Relaxed crystal structures

BiZrO4 (P-1), relaxed in r2SCAN:
{"group": "P-1", "cell": {"a": 5.372, "b": 7.734, "c": 7.728, "alpha": 95.27, "beta": 88.66, "gamma": 94.99}, "sites": [["Bi", "2i", 0.2242, 0.3334, 0.1807], ["Bi", "2i", 0.2492, 0.8669, 0.1423], ["Zr", "2i", 0.2647, 0.3551, 0.6748], ["Zr", "2i", 0.3023, 0.8412, 0.6083], ["O", "2i", -0.0032, 0.0981, 0.2158], ["O", "2i", 0.0595, 0.7931, 0.4032], ["O", "2i", 0.1145, 0.3084, 0.9236], ["O", "2i", 0.1038, 0.5868, 0.6895], ["O", "2i", 0.4447, 0.1005, 0.6409], ["O", "2i", 0.4191, 0.3391, 0.426], ["O", "2i", 0.4048, 0.5802, 0.1799], ["O", "2i", 0.4972, 0.8377, 0.8648]]}
